Relaxed structures from a DFT study of Cu substituting for Mo at the coincidence interface of tetragonal MoSi2(110) with Ti-terminated TiN(111)

They can include metastable forms and reference structures, such as a clean host or a free molecule. Learned potentials proposed many of the starting structures, and made any amorphous part.

A periodic cell (CuMo23N27Si48Ti36), relaxed in r2SCAN with the first 30 atoms held:
135
Lattice="9.0347 0 0 4.4959 7.8367 0 1.122 0.6498 23.1592" pbc="T T T"
N 4.575 0.824 18.735
N 7.619 0.826 18.731
N 10.599 6.022 18.735
N 1.582 0.815 18.808
N 3.077 3.427 18.798
N 6.093 3.426 18.796
N 9.101 3.43 18.808
N 4.576 6.045 18.796
N 7.597 6.046 18.795
Ti 10.593 7.781 19.708
Ti 4.598 2.538 19.904
Ti 7.581 2.529 19.942
Ti 9.111 5.201 19.949
Ti 12.098 5.189 19.904
Ti 7.618 7.779 19.949
Ti 13.574 7.781 19.942
Ti 10.602 2.553 20.034
Ti 6.102 5.18 20.008
Si 3.794 1.314 22.154
Si 8.425 1.292 22.162
Si 6.063 2.586 22.18
Si 10.635 5.101 22.154
Si 12.868 6.437 22.18
Si 8.304 6.455 22.191
Mo 10.596 7.782 22.228
Mo 3.839 3.869 22.322
Mo 8.341 3.868 22.303
Mo 6.079 7.775 22.303
Si 10.629 2.568 22.502
Si 6.068 5.16 22.481
Mo 3.845 1.248 1.346
Si 6.102 2.56 1.348
Si 8.347 3.866 1.346
Mo 10.603 5.178 1.346
Si 3.831 6.482 1.348
Si 8.359 6.486 1.298
Si 6.081 7.78 1.347
Si 10.591 7.779 1.292
Mo 8.345 1.245 1.386
Si 1.605 2.575 1.416
Si 3.812 3.853 1.407
Mo 6.105 5.181 1.382
Si 2.732 0.603 3.619
Si 7.232 0.6 3.63
Si 4.957 1.891 3.617
Si 9.469 1.896 3.635
Mo 2.707 3.212 3.637
Mo 7.224 3.211 3.632
Si 4.981 4.529 3.629
Si 9.491 4.532 3.619
Si 7.212 5.822 3.622
Si 11.715 5.822 3.616
Mo 4.954 7.131 3.632
Mo 9.472 7.13 3.62
Mo 3.839 1.254 5.891
Mo 8.355 1.25 5.892
Si 6.105 2.564 5.896
Si 10.631 2.568 5.899
Si 3.823 3.858 5.872
Si 8.339 3.86 5.893
Mo 6.09 5.172 5.886
Mo 10.607 5.168 5.892
Si 8.36 6.486 5.864
Si 12.871 6.482 5.896
Si 6.072 7.775 5.893
Si 10.577 7.77 5.893
Si 7.248 0.609 8.127
Si 9.454 1.887 8.113
Si 4.961 4.517 8.101
Si 7.221 5.826 8.107
Si 2.716 0.59 8.184
Si 4.964 1.908 8.189
Mo 2.737 3.229 8.158
Mo 7.214 3.22 8.164
Si 9.472 4.524 8.184
Si 11.734 5.819 8.189
Mo 4.957 7.117 8.164
Mo 9.443 7.113 8.154
Cu 6.098 5.175 10.033
Si 10.579 2.538 10.185
Si 10.612 7.79 10.216
Mo 3.844 1.24 10.388
Mo 8.348 1.246 10.368
Mo 10.597 5.179 10.389
Si 6.121 2.599 10.569
Si 3.719 3.798 10.624
Si 8.387 3.81 10.591
Si 8.323 6.465 10.57
Si 12.911 6.477 10.57
Si 6.052 7.839 10.59
Ti 10.625 2.566 12.663
Ti 6.092 5.175 12.656
Ti 10.58 7.773 12.689
Ti 4.585 2.568 12.778
Ti 7.604 2.575 12.794
Ti 9.089 5.168 12.775
Ti 12.116 5.163 12.778
Ti 7.578 7.777 12.775
Ti 13.625 7.78 12.793
N 3.082 1.688 13.905
N 6.099 1.696 13.887
N 9.12 1.695 13.906
N 4.607 4.314 13.903
N 7.577 4.314 13.907
N 10.605 4.297 13.906
N 6.085 6.891 13.908
N 9.086 6.908 13.896
N 12.114 6.911 13.887
Ti 1.582 0.83 15.1
Ti 4.607 0.813 15.071
Ti 7.597 0.813 15.077
Ti 3.077 3.428 15.092
Ti 6.089 3.443 15.106
Ti 9.114 3.425 15.1
Ti 4.589 6.033 15.106
Ti 7.582 6.037 15.105
Ti 10.605 6.056 15.071
N 4.579 2.567 16.337
N 7.612 2.568 16.338
N 10.611 2.558 16.342
N 9.097 5.159 16.338
N 12.113 5.159 16.337
N 7.574 7.787 16.338
N 10.597 7.783 16.307
N 13.623 7.789 16.338
N 6.091 5.173 16.361
Ti 6.101 1.705 17.542
Ti 9.075 6.901 17.543
Ti 12.121 6.908 17.542
Ti 3.087 1.689 17.581
Ti 9.105 1.686 17.593
Ti 4.596 4.308 17.611
Ti 7.587 4.301 17.627
Ti 10.609 4.301 17.581
Ti 6.079 6.905 17.627

A periodic cell (CuMo23N27Si48Ti36), relaxed in r2SCAN with the first 30 atoms held:
135
Lattice="9.0347 0 0 4.4959 7.8367 0 1.122 0.6498 23.1592" pbc="T T T"
N 4.575 0.824 18.735
N 7.619 0.826 18.731
N 10.599 6.022 18.735
N 1.582 0.815 18.808
N 3.077 3.427 18.798
N 6.093 3.426 18.796
N 9.101 3.43 18.808
N 4.576 6.045 18.796
N 7.597 6.046 18.795
Ti 10.593 7.781 19.708
Ti 4.598 2.538 19.904
Ti 7.581 2.529 19.942
Ti 9.111 5.201 19.949
Ti 12.098 5.189 19.904
Ti 7.618 7.779 19.949
Ti 13.574 7.781 19.942
Ti 10.602 2.553 20.034
Ti 6.102 5.18 20.008
Si 3.794 1.314 22.154
Si 8.425 1.292 22.162
Si 6.063 2.586 22.18
Si 10.635 5.101 22.154
Si 12.868 6.437 22.18
Si 8.304 6.455 22.191
Mo 10.596 7.782 22.228
Mo 3.839 3.869 22.322
Mo 8.341 3.868 22.303
Mo 6.079 7.775 22.303
Si 10.629 2.568 22.502
Si 6.068 5.16 22.481
Mo 3.847 1.246 1.349
Si 6.104 2.559 1.348
Si 8.348 3.864 1.345
Mo 10.605 5.175 1.348
Si 3.834 6.48 1.346
Si 8.359 6.484 1.298
Si 6.083 7.777 1.347
Si 10.59 7.776 1.292
Mo 8.347 1.243 1.388
Si 1.609 2.572 1.416
Si 3.815 3.851 1.409
Mo 6.107 5.179 1.386
Si 2.736 0.597 3.62
Si 7.236 0.597 3.625
Si 4.961 1.888 3.619
Si 9.472 1.891 3.63
Mo 2.713 3.208 3.641
Mo 7.228 3.206 3.638
Si 4.987 4.526 3.642
Si 9.493 4.529 3.612
Si 7.212 5.816 3.636
Si 11.72 5.817 3.61
Mo 4.957 7.127 3.638
Mo 9.473 7.126 3.624
Mo 3.845 1.247 5.91
Mo 8.36 1.244 5.89
Si 6.117 2.569 5.903
Si 10.631 2.556 5.878
Si 3.841 3.857 5.888
Si 8.335 3.855 5.893
Mo 6.096 5.165 5.91
Mo 10.612 5.162 5.892
Si 8.354 6.475 5.879
Si 12.886 6.473 5.893
Si 6.072 7.758 5.9
Si 10.586 7.769 5.87
Si 7.251 0.608 8.115
Si 9.47 1.874 8.103
Mo 2.723 3.207 8.135
Si 9.501 4.511 8.125
Si 11.724 5.811 8.123
Mo 9.468 7.115 8.14
Si 2.716 0.581 8.169
Si 4.979 1.902 8.172
Mo 7.255 3.229 8.206
Si 4.969 4.508 8.229
Si 7.22 5.814 8.222
Mo 4.937 7.093 8.204
Si 10.617 2.474 10.179
Si 10.603 7.831 10.21
Mo 8.356 1.235 10.343
Cu 10.602 5.187 10.276
Mo 3.849 1.239 10.36
Mo 6.099 5.159 10.436
Si 6.123 2.532 10.526
Si 3.735 3.807 10.512
Si 8.398 6.495 10.484
Si 12.894 6.522 10.53
Si 6.061 7.823 10.545
Si 8.379 3.774 10.555
Ti 10.622 2.531 12.647
Ti 4.598 2.59 12.738
Ti 9.046 5.184 12.694
Ti 12.166 5.186 12.692
Ti 7.584 7.747 12.731
Ti 10.577 7.819 12.685
Ti 7.58 2.582 12.785
Ti 13.623 7.766 12.78
Ti 6.089 5.18 12.968
N 10.606 4.293 13.812
N 3.087 1.686 13.872
N 6.087 1.695 13.896
N 9.105 1.693 13.882
N 4.556 4.304 13.93
N 7.618 4.302 13.932
N 6.086 6.935 13.941
N 9.093 6.914 13.881
N 12.099 6.92 13.876
Ti 10.603 6.038 15.023
Ti 1.579 0.823 15.098
Ti 4.593 0.819 15.055
Ti 7.599 0.814 15.068
Ti 3.075 3.45 15.075
Ti 6.085 3.424 15.134
Ti 9.104 3.444 15.087
Ti 4.556 6.05 15.131
Ti 7.608 6.053 15.131
N 4.567 2.563 16.332
N 7.617 2.565 16.336
N 10.61 2.564 16.336
N 9.109 5.16 16.33
N 12.096 5.159 16.33
N 7.576 7.799 16.339
N 10.593 7.782 16.298
N 13.618 7.801 16.341
N 6.09 5.176 16.38
Ti 6.099 1.706 17.546
Ti 9.079 6.901 17.54
Ti 12.118 6.907 17.538
Ti 3.087 1.69 17.578
Ti 9.104 1.688 17.589
Ti 4.591 4.305 17.616
Ti 7.589 4.299 17.63
Ti 10.608 4.303 17.574
Ti 6.079 6.909 17.633

A periodic cell (CuMo23N27Si48Ti36), relaxed in r2SCAN with the first 30 atoms held:
135
Lattice="9.0347 0 0 4.4959 7.8367 0 1.122 0.6498 23.1592" pbc="T T T"
N 4.575 0.824 18.735
N 7.619 0.826 18.731
N 10.599 6.022 18.735
N 1.582 0.815 18.808
N 3.077 3.427 18.798
N 6.093 3.426 18.796
N 9.101 3.43 18.808
N 4.576 6.045 18.796
N 7.597 6.046 18.795
Ti 10.593 7.781 19.708
Ti 4.598 2.538 19.904
Ti 7.581 2.529 19.942
Ti 9.111 5.201 19.949
Ti 12.098 5.189 19.904
Ti 7.618 7.779 19.949
Ti 13.574 7.781 19.942
Ti 10.602 2.553 20.034
Ti 6.102 5.18 20.008
Si 3.794 1.314 22.154
Si 8.425 1.292 22.162
Si 6.063 2.586 22.18
Si 10.635 5.101 22.154
Si 12.868 6.437 22.18
Si 8.304 6.455 22.191
Mo 10.596 7.782 22.228
Mo 3.839 3.869 22.322
Mo 8.341 3.868 22.303
Mo 6.079 7.775 22.303
Si 10.629 2.568 22.502
Si 6.068 5.16 22.481
Mo 3.849 1.25 1.347
Si 6.106 2.563 1.348
Si 8.351 3.87 1.346
Mo 10.608 5.18 1.347
Si 3.835 6.484 1.348
Si 8.362 6.488 1.299
Si 6.085 7.782 1.346
Si 10.593 7.78 1.291
Mo 8.349 1.248 1.387
Si 1.611 2.578 1.415
Si 3.818 3.856 1.409
Mo 6.109 5.183 1.384
Si 2.741 0.606 3.617
Si 7.241 0.605 3.624
Si 4.965 1.896 3.615
Si 9.476 1.9 3.629
Mo 2.717 3.217 3.638
Mo 7.232 3.216 3.634
Si 4.992 4.535 3.642
Si 9.498 4.538 3.617
Si 7.218 5.825 3.635
Si 11.724 5.826 3.615
Mo 4.962 7.135 3.635
Mo 9.478 7.134 3.621
Mo 3.852 1.259 5.889
Mo 8.368 1.257 5.891
Si 6.117 2.577 5.894
Si 10.645 2.576 5.878
Si 3.843 3.869 5.889
Si 8.347 3.87 5.892
Mo 6.103 5.178 5.917
Mo 10.619 5.176 5.889
Si 8.365 6.487 5.885
Si 12.889 6.484 5.894
Si 6.085 7.776 5.892
Si 10.586 7.775 5.871
Si 7.252 0.61 8.093
Si 9.488 1.905 8.081
Mo 2.728 3.223 8.134
Mo 9.481 7.134 8.142
Si 2.73 0.605 8.168
Si 4.985 1.911 8.167
Mo 7.242 3.217 8.182
Si 4.983 4.529 8.216
Si 9.493 4.527 8.168
Si 7.226 5.828 8.216
Si 11.748 5.833 8.167
Mo 4.97 7.141 8.182
Cu 8.364 1.253 10.226
Si 10.654 2.58 10.184
Si 10.602 7.783 10.216
Mo 3.862 1.256 10.357
Mo 6.106 5.178 10.43
Mo 10.621 5.184 10.357
Si 6.146 2.556 10.514
Si 3.798 3.843 10.518
Si 8.391 3.796 10.535
Si 8.39 6.502 10.503
Si 12.887 6.518 10.515
Si 6.044 7.848 10.534
Ti 10.645 2.578 12.645
Ti 4.61 2.581 12.73
Ti 9.062 5.169 12.727
Ti 12.139 5.178 12.731
Ti 10.54 7.75 12.689
Ti 7.566 7.753 12.727
Ti 7.557 2.599 12.76
Ti 13.621 7.727 12.761
Ti 6.077 5.167 12.971
N 9.12 1.695 13.817
N 3.083 1.686 13.869
N 6.08 1.675 13.878
N 4.558 4.285 13.944
N 7.607 4.287 13.932
N 10.604 4.3 13.869
N 6.077 6.931 13.932
N 9.082 6.905 13.895
N 12.085 6.905 13.878
Ti 7.602 0.816 15.04
Ti 1.56 0.811 15.09
Ti 4.593 0.823 15.054
Ti 3.073 3.425 15.089
Ti 6.088 3.407 15.13
Ti 9.087 3.414 15.089
Ti 4.557 6.049 15.13
Ti 7.595 6.044 15.136
Ti 10.606 6.039 15.054
N 4.567 2.556 16.338
N 7.614 2.554 16.335
N 10.605 2.555 16.336
N 9.101 5.152 16.335
N 12.097 5.153 16.338
N 7.57 7.795 16.335
N 10.589 7.779 16.297
N 13.612 7.798 16.336
N 6.086 5.171 16.38
Ti 6.102 1.702 17.538
Ti 9.074 6.9 17.544
Ti 12.119 6.911 17.538
Ti 3.082 1.686 17.578
Ti 9.104 1.685 17.584
Ti 4.591 4.304 17.616
Ti 7.589 4.299 17.631
Ti 10.604 4.299 17.578
Ti 6.079 6.908 17.631

A periodic cell (CuMo23N27Si48Ti36), relaxed in r2SCAN with the first 30 atoms held:
135
Lattice="9.0347 0 0 4.4959 7.8367 0 1.122 0.6498 23.1592" pbc="T T T"
N 4.575 0.824 18.735
N 7.619 0.826 18.731
N 10.599 6.022 18.735
N 1.582 0.815 18.808
N 3.077 3.427 18.798
N 6.093 3.426 18.796
N 9.101 3.43 18.808
N 4.576 6.045 18.796
N 7.597 6.046 18.795
Ti 10.593 7.781 19.708
Ti 4.598 2.538 19.904
Ti 7.581 2.529 19.942
Ti 9.111 5.201 19.949
Ti 12.098 5.189 19.904
Ti 7.618 7.779 19.949
Ti 13.574 7.781 19.942
Ti 10.602 2.553 20.034
Ti 6.102 5.18 20.008
Si 3.794 1.314 22.154
Si 8.425 1.292 22.162
Si 6.063 2.586 22.18
Si 10.635 5.101 22.154
Si 12.868 6.437 22.18
Si 8.304 6.455 22.191
Mo 10.596 7.782 22.228
Mo 3.839 3.869 22.322
Mo 8.341 3.868 22.303
Mo 6.079 7.775 22.303
Si 10.629 2.568 22.502
Si 6.068 5.16 22.481
Mo 3.849 1.253 1.343
Si 6.106 2.564 1.345
Si 8.352 3.87 1.342
Mo 10.61 5.179 1.343
Si 3.836 6.484 1.345
Si 8.363 6.489 1.291
Si 6.085 7.783 1.342
Si 10.593 7.78 1.284
Mo 8.349 1.248 1.386
Si 1.612 2.579 1.415
Si 3.818 3.856 1.409
Mo 6.11 5.184 1.382
Si 2.737 0.606 3.608
Si 7.245 0.609 3.612
Si 4.969 1.901 3.606
Si 9.477 1.902 3.63
Mo 2.718 3.219 3.646
Mo 7.233 3.218 3.627
Si 4.994 4.538 3.642
Si 9.496 4.536 3.609
Si 7.214 5.824 3.622
Si 11.729 5.828 3.606
Mo 4.963 7.137 3.627
Mo 9.479 7.135 3.607
Si 8.362 6.489 5.837
Si 10.592 7.78 5.824
Mo 3.855 1.264 5.881
Mo 8.359 1.254 5.879
Si 6.113 2.575 5.891
Si 10.636 2.572 5.884
Si 3.85 3.875 5.891
Si 8.352 3.878 5.892
Mo 6.113 5.186 5.903
Mo 10.622 5.179 5.881
Si 12.884 6.485 5.891
Si 6.093 7.78 5.892
Cu 9.453 7.118 7.932
Si 7.307 0.646 8.103
Si 9.475 1.9 8.1
Mo 2.731 3.228 8.133
Si 2.742 0.608 8.171
Si 4.96 1.92 8.164
Mo 7.225 3.22 8.164
Si 4.986 4.533 8.227
Si 9.5 4.538 8.17
Si 7.199 5.816 8.212
Si 11.743 5.81 8.164
Mo 4.96 7.13 8.164
Si 10.544 7.753 10.06
Si 10.595 2.549 10.177
Mo 8.348 1.248 10.342
Mo 3.851 1.248 10.368
Mo 6.127 5.195 10.435
Mo 10.606 5.184 10.367
Si 6.129 2.514 10.516
Si 3.784 3.837 10.512
Si 8.412 3.816 10.544
Si 12.838 6.53 10.517
Si 6.068 7.862 10.544
Si 8.409 6.516 10.59
Ti 10.608 2.557 12.638
Ti 10.572 7.769 12.623
Ti 4.595 2.581 12.734
Ti 12.132 5.166 12.734
Ti 7.579 2.57 12.776
Ti 9.054 5.172 12.765
Ti 7.564 7.745 12.765
Ti 13.608 7.761 12.776
Ti 6.081 5.168 12.964
N 3.082 1.687 13.869
N 6.086 1.683 13.879
N 9.103 1.685 13.877
N 4.562 4.288 13.941
N 7.6 4.286 13.947
N 10.604 4.298 13.868
N 6.072 6.924 13.947
N 9.087 6.909 13.897
N 12.096 6.907 13.88
Ti 4.6 0.814 15.05
Ti 10.601 6.048 15.049
Ti 1.573 0.813 15.102
Ti 7.588 0.808 15.055
Ti 3.075 3.427 15.088
Ti 6.083 3.412 15.135
Ti 9.096 3.425 15.101
Ti 4.559 6.043 15.136
Ti 7.597 6.046 15.142
N 4.566 2.556 16.338
N 7.613 2.556 16.34
N 10.607 2.556 16.341
N 9.104 5.154 16.341
N 12.096 5.153 16.338
N 7.573 7.797 16.341
N 10.59 7.779 16.299
N 13.613 7.797 16.34
N 6.085 5.17 16.382
Ti 6.099 1.703 17.541
Ti 9.073 6.9 17.544
Ti 12.118 6.908 17.541
Ti 3.084 1.688 17.58
Ti 9.104 1.685 17.588
Ti 4.59 4.304 17.619
Ti 7.588 4.299 17.635
Ti 10.607 4.3 17.58
Ti 6.078 6.907 17.635

A slab (CuMo23N27Si48Ti36, net moment 5.3 μB), relaxed in r2SCAN with the first 30 atoms held:
135
Lattice="9.0347 0 0 4.4959 7.8367 0 0 0 33.79" pbc="T T F"
N 1.582 0.814 12.535
N 4.575 0.823 12.461
N 7.62 0.825 12.458
N 3.077 3.426 12.525
N 6.094 3.425 12.522
N 9.102 3.429 12.535
N 4.577 6.044 12.522
N 7.598 6.045 12.522
N 10.599 6.021 12.461
Ti 10.594 7.78 13.434
Ti 4.599 2.537 13.63
Ti 3.063 5.188 13.63
Ti 7.581 2.528 13.669
Ti 6.103 5.179 13.734
Ti 9.111 5.2 13.676
Ti 4.539 7.78 13.669
Ti 7.618 7.778 13.676
Ti 1.567 2.552 13.761
Si 3.794 1.313 15.881
Si 8.425 1.291 15.889
Si 6.064 2.585 15.906
Si 10.635 5.1 15.881
Si 3.833 6.436 15.906
Si 8.305 6.454 15.917
Mo 3.84 3.868 16.049
Mo 8.342 3.867 16.03
Mo 6.08 7.774 16.03
Mo 10.596 7.781 15.954
Si 1.594 2.567 16.229
Si 6.069 5.159 16.208
Ti 1.579 2.559 6.502
Ti 4.592 2.563 6.504
Ti 7.602 2.562 6.503
Ti 3.082 5.17 6.504
Ti 6.09 5.171 6.505
Ti 9.098 5.17 6.503
Ti 4.58 7.781 6.503
Ti 7.586 7.781 6.503
Ti 10.6 7.784 6.504
N 3.084 1.689 7.61
N 6.099 1.69 7.606
N 9.113 1.689 7.611
N 4.586 4.3 7.612
N 7.597 4.3 7.613
N 10.608 4.297 7.61
N 6.084 6.912 7.613
N 9.094 6.911 7.607
N 12.109 6.911 7.606
Ti 1.583 0.816 8.828
Ti 4.592 0.818 8.804
Ti 7.609 0.818 8.805
Ti 3.081 3.428 8.822
Ti 6.093 3.43 8.821
Ti 9.105 3.429 8.828
Ti 4.581 6.041 8.821
Ti 7.59 6.04 8.822
Ti 10.603 6.038 8.804
N 10.598 7.782 10.044
N 1.576 2.557 10.074
N 4.58 2.564 10.066
N 7.611 2.565 10.068
N 3.078 5.159 10.066
N 6.091 5.172 10.086
N 9.097 5.159 10.066
N 4.586 7.787 10.068
N 7.576 7.786 10.066
Ti 3.087 1.688 11.316
Ti 6.101 1.703 11.27
Ti 9.103 1.684 11.323
Ti 4.594 4.305 11.335
Ti 10.609 4.3 11.316
Ti 9.075 6.9 11.271
Ti 12.122 6.907 11.27
Ti 7.588 4.3 11.351
Ti 6.08 6.905 11.351
Si 2.709 0.594 18.234
Si 7.219 0.592 18.18
Mo 4.968 1.898 18.23
Si 7.225 3.209 18.235
Si 9.471 4.516 18.234
Mo 11.727 5.827 18.229
Si 4.953 7.132 18.235
Si 9.482 7.136 18.184
Mo 9.467 1.895 18.269
Si 2.727 3.223 18.305
Si 4.935 4.503 18.294
Mo 7.229 5.831 18.265
Si 3.854 1.253 20.504
Si 8.358 1.252 20.523
Si 1.557 2.546 20.528
Si 6.083 2.542 20.501
Mo 3.83 3.862 20.523
Mo 8.349 3.86 20.512
Si 6.103 5.179 20.515
Si 10.613 5.181 20.504
Si 3.806 6.474 20.501
Si 8.338 6.473 20.508
Mo 6.077 7.783 20.512
Mo 10.597 7.782 20.504
Si 2.701 0.594 22.773
Si 7.214 0.589 22.781
Mo 4.964 1.904 22.775
Mo 9.48 1.902 22.79
Si 2.712 3.215 22.791
Si 7.229 3.212 22.773
Si 4.943 4.507 22.771
Si 9.468 4.51 22.773
Mo 7.215 5.823 22.754
Mo 11.731 5.821 22.775
Si 4.958 7.134 22.773
Si 9.488 7.139 22.76
Mo 3.855 3.877 25.043
Mo 8.339 3.878 25.025
Si 6.092 5.172 24.971
Si 8.337 6.473 24.969
Mo 6.087 7.766 25.025
Mo 10.572 7.767 25.041
Si 3.85 1.261 25.069
Si 8.37 1.259 25.072
Si 1.559 2.547 25.073
Si 6.081 2.545 25.07
Si 10.618 5.174 25.069
Si 3.808 6.47 25.07
Cu 7.214 5.822 26.99
Mo 4.965 1.903 27.214
Mo 9.482 1.903 27.203
Mo 11.73 5.822 27.214
Si 2.672 0.61 27.317
Si 7.194 0.578 27.349
Si 7.259 3.197 27.318
Si 4.931 4.5 27.334
Si 9.468 4.476 27.317
Si 9.495 7.144 27.333
Si 4.958 7.168 27.318
Si 2.737 3.229 27.35

A slab (CuMo23N27Si48Ti36, net moment 4.5 μB), relaxed in r2SCAN with the first 30 atoms held:
135
Lattice="9.0347 0 0 4.4959 7.8367 0 0 0 33.79" pbc="T T F"
N 1.582 0.814 12.535
N 4.575 0.823 12.461
N 7.62 0.825 12.458
N 3.077 3.426 12.525
N 6.094 3.425 12.522
N 9.102 3.429 12.535
N 4.577 6.044 12.522
N 7.598 6.045 12.522
N 10.599 6.021 12.461
Ti 10.594 7.78 13.434
Ti 4.599 2.537 13.63
Ti 3.063 5.188 13.63
Ti 7.581 2.528 13.669
Ti 6.103 5.179 13.734
Ti 9.111 5.2 13.676
Ti 4.539 7.78 13.669
Ti 7.618 7.778 13.676
Ti 1.567 2.552 13.761
Si 3.794 1.313 15.881
Si 8.425 1.291 15.889
Si 6.064 2.585 15.906
Si 10.635 5.1 15.881
Si 3.833 6.436 15.906
Si 8.305 6.454 15.917
Mo 3.84 3.868 16.049
Mo 8.342 3.867 16.03
Mo 6.08 7.774 16.03
Mo 10.596 7.781 15.954
Si 1.594 2.567 16.229
Si 6.069 5.159 16.208
Cu 6.1 3.442 4.646
Ti 1.579 2.565 6.499
Ti 4.592 2.562 6.516
Ti 7.602 2.562 6.516
Ti 3.095 5.163 6.492
Ti 6.09 5.172 6.519
Ti 9.085 5.162 6.491
Ti 4.574 7.778 6.5
Ti 7.591 7.778 6.5
Ti 10.6 7.798 6.494
N 3.073 1.682 7.612
N 6.099 1.689 7.612
N 9.124 1.683 7.613
N 4.585 4.3 7.617
N 7.598 4.3 7.618
N 10.608 4.304 7.601
N 6.084 6.926 7.615
N 9.1 6.908 7.599
N 12.103 6.908 7.598
Ti 1.583 0.817 8.823
Ti 4.591 0.816 8.805
Ti 7.61 0.817 8.806
Ti 3.079 3.429 8.824
Ti 6.093 3.43 8.829
Ti 9.106 3.43 8.829
Ti 4.58 6.043 8.823
Ti 7.591 6.042 8.823
Ti 10.603 6.038 8.794
N 10.598 7.781 10.041
N 1.576 2.557 10.075
N 4.579 2.564 10.067
N 7.612 2.565 10.069
N 3.076 5.16 10.063
N 6.091 5.173 10.088
N 9.098 5.16 10.063
N 4.586 7.787 10.068
N 7.576 7.786 10.067
Ti 3.087 1.688 11.316
Ti 6.101 1.704 11.27
Ti 9.103 1.683 11.322
Ti 4.595 4.305 11.336
Ti 10.609 4.301 11.314
Ti 9.076 6.899 11.269
Ti 12.121 6.905 11.268
Ti 7.588 4.3 11.351
Ti 6.08 6.905 11.35
Si 2.709 0.593 18.235
Si 7.218 0.591 18.183
Mo 4.968 1.898 18.226
Si 7.224 3.209 18.236
Si 9.471 4.516 18.235
Mo 11.727 5.826 18.226
Si 4.953 7.131 18.236
Si 9.48 7.135 18.186
Mo 9.466 1.894 18.266
Si 2.727 3.223 18.307
Si 4.937 4.503 18.296
Mo 7.229 5.831 18.264
Si 3.854 1.251 20.502
Si 8.357 1.251 20.521
Si 1.558 2.546 20.527
Si 6.082 2.543 20.499
Mo 3.832 3.863 20.521
Mo 8.35 3.858 20.506
Si 6.104 5.179 20.528
Si 10.612 5.182 20.502
Si 3.807 6.472 20.499
Si 8.335 6.471 20.52
Mo 6.075 7.785 20.506
Mo 10.594 7.78 20.502
Si 2.704 0.587 22.768
Si 7.21 0.587 22.77
Mo 4.964 1.904 22.766
Mo 9.48 1.902 22.785
Si 2.714 3.216 22.78
Si 7.226 3.219 22.768
Si 4.959 4.516 22.8
Si 9.463 4.515 22.768
Mo 7.215 5.822 22.758
Mo 11.73 5.82 22.766
Si 4.961 7.128 22.768
Si 9.471 7.129 22.788
Si 3.85 1.258 25.042
Si 6.079 2.548 25.042
Mo 3.849 3.873 25.031
Mo 8.345 3.866 25.011
Si 10.616 5.176 25.042
Si 3.809 6.467 25.042
Mo 6.08 7.777 25.011
Mo 10.575 7.769 25.028
Si 8.364 1.256 25.062
Si 1.563 2.549 25.063
Si 6.131 5.195 25.108
Si 8.296 6.449 25.105
Si 2.675 0.605 27.248
Mo 4.964 1.903 27.192
Mo 9.481 1.903 27.196
Si 7.254 3.201 27.248
Si 9.464 4.482 27.247
Mo 11.73 5.822 27.192
Si 4.961 7.162 27.248
Si 7.183 0.572 27.314
Si 2.746 3.235 27.315
Si 4.932 4.5 27.295
Si 9.494 7.143 27.294
